Relaxed structures: P63/mmc Ti(0001) on Fm-3m ThO2(111)

7 cells of Ti(0001) on 4 of ThO2(111), with [41-50] along [10-1]; the film is strained by +2.0% and +2.0% in the plane and −1.2% along its normal. The learned potential PET-MAD placed the film on the substrate, for up to three pairs of terminations. DFT then relaxed up to 6 Å on each side of the interface, with the rest of the substrate held and the rest of the film rigid, and the same atoms of each slab alone.

The interface (O48Th24Ti35), relaxed in r2SCAN+rVV10:
107
Lattice="7.9049 0 0 -3.9524 6.8458 0 0 0 43.2" pbc="T T F"
O 3.948 0.001 7.289
O 7.9 0.001 7.289
O 1.972 3.424 7.289
O 5.924 3.424 7.289
Th 1.973 1.14 8.024
Th 5.926 1.14 8.024
Th -0.003 4.563 8.024
Th 3.95 4.563 8.024
O -0.001 2.284 8.865
O 3.951 2.284 8.865
O -1.977 5.707 8.865
O 1.975 5.707 8.865
O 1.976 1.141 10.376
O 5.929 1.141 10.376
O 0 4.563 10.376
O 3.953 4.563 10.376
Th -0.002 2.282 11.194
Th 3.95 2.282 11.194
Th -1.978 5.705 11.194
Th 1.974 5.705 11.194
O 0 0 12.01
O 3.952 0 12.01
O -1.976 3.423 12.01
O 1.976 3.423 12.01
O 0 2.282 13.624
O 3.952 2.282 13.624
O -1.976 5.705 13.624
O 1.976 5.705 13.624
Th 0 0 14.431
Th 3.952 0 14.431
Th -1.976 3.423 14.431
Th 1.976 3.423 14.431
O 1.976 1.141 15.237
O 5.929 1.141 15.237
O 0 4.564 15.237
O 3.952 4.564 15.237
O 0 0 16.851
O 3.952 0 16.851
O -1.976 3.423 16.851
O 1.976 3.423 16.851
Th 1.976 1.141 17.658
Th 5.929 1.141 17.658
Th 0 4.564 17.658
Th 3.952 4.564 17.658
O 0 2.282 18.465
O 3.952 2.282 18.465
O -1.976 5.705 18.465
O 1.976 5.705 18.465
O 1.976 1.118 20.078
O 5.934 1.13 20.07
O -0.01 4.582 20.078
O 3.961 4.583 20.087
Th 0.002 2.289 20.872
Th 3.948 2.296 20.88
Th -1.972 5.704 20.888
Th 1.985 5.69 20.893
O 1.952 3.41 21.637
O -0.009 0.026 21.744
O 3.983 0.014 21.716
O -1.962 3.404 21.683
O 0.047 2.362 23.337
O 3.892 2.424 23.261
O 2.023 5.571 23.338
O -1.955 5.654 23.282
Th -0.024 0.061 24.135
Th 5.916 3.432 24.111
Th 0.02 6.837 24.085
Th 1.955 3.348 24.166
O 5.873 1.191 24.591
O 2.012 1.074 24.885
O -0.054 4.478 25.427
O 4.562 4.956 25.694
Ti 5.672 1.384 26.656
Ti 2.719 0.993 26.857
Ti 3.483 3.762 27.004
Ti -1.648 4.896 26.96
Ti 1.048 5.543 27.038
Ti 0.181 2.833 27.064
Ti 3.864 6.542 27.16
Ti 4.412 0.523 29.139
Ti 5.111 3.368 29.09
Ti 2.139 2.448 29.156
Ti -2.291 6.366 29.193
Ti -0.674 1.417 29.256
Ti -0.066 4.401 29.272
Ti 2.779 5.34 29.255
Ti 2.743 0.798 31.478
Ti 5.566 1.776 31.478
Ti 0.484 2.754 31.478
Ti 3.307 3.732 31.478
Ti -1.774 4.71 31.478
Ti 1.049 5.688 31.478
Ti 3.872 6.666 31.478
Ti 4.439 0.471 33.808
Ti -0.642 1.449 33.808
Ti 2.181 2.427 33.808
Ti 5.004 3.405 33.808
Ti -0.078 4.383 33.808
Ti 2.746 5.361 33.808
Ti -2.336 6.339 33.808
Ti 2.745 0.793 35.952
Ti 5.568 1.771 35.952
Ti 0.487 2.749 35.952
Ti 3.31 3.727 35.952
Ti -1.772 4.705 35.952
Ti 1.051 5.683 35.952
Ti 3.874 6.661 35.952

The strained slab of P63/mmc Ti(0001) alone (Ti35), relaxed in r2SCAN+rVV10:
35
Lattice="7.9049 0 0 -3.9524 6.8458 0 0 0 22.4" pbc="T T F"
Ti 3.054 0.741 6.749
Ti 5.877 1.721 6.75
Ti 0.793 2.698 6.748
Ti 3.617 3.676 6.749
Ti -1.465 4.654 6.747
Ti 1.358 5.633 6.749
Ti -3.724 6.61 6.751
Ti 4.701 0.403 8.876
Ti -0.381 1.381 8.876
Ti 2.442 2.358 8.875
Ti 5.265 3.338 8.876
Ti 0.182 4.314 8.874
Ti 3.006 5.291 8.876
Ti -2.074 6.27 8.876
Ti 3.018 0.742 11.201
Ti 5.841 1.72 11.201
Ti 0.759 2.698 11.201
Ti 3.583 3.676 11.201
Ti -1.499 4.654 11.201
Ti 1.324 5.632 11.201
Ti -3.758 6.61 11.201
Ti 4.715 0.415 13.532
Ti -0.367 1.393 13.532
Ti 2.456 2.371 13.532
Ti 5.279 3.349 13.532
Ti 0.198 4.327 13.532
Ti 3.021 5.305 13.532
Ti -2.061 6.283 13.532
Ti 3.02 0.737 15.676
Ti 5.844 1.714 15.676
Ti 0.762 2.692 15.676
Ti 3.585 3.671 15.676
Ti -1.497 4.648 15.676
Ti 1.326 5.626 15.676
Ti -3.755 6.604 15.676
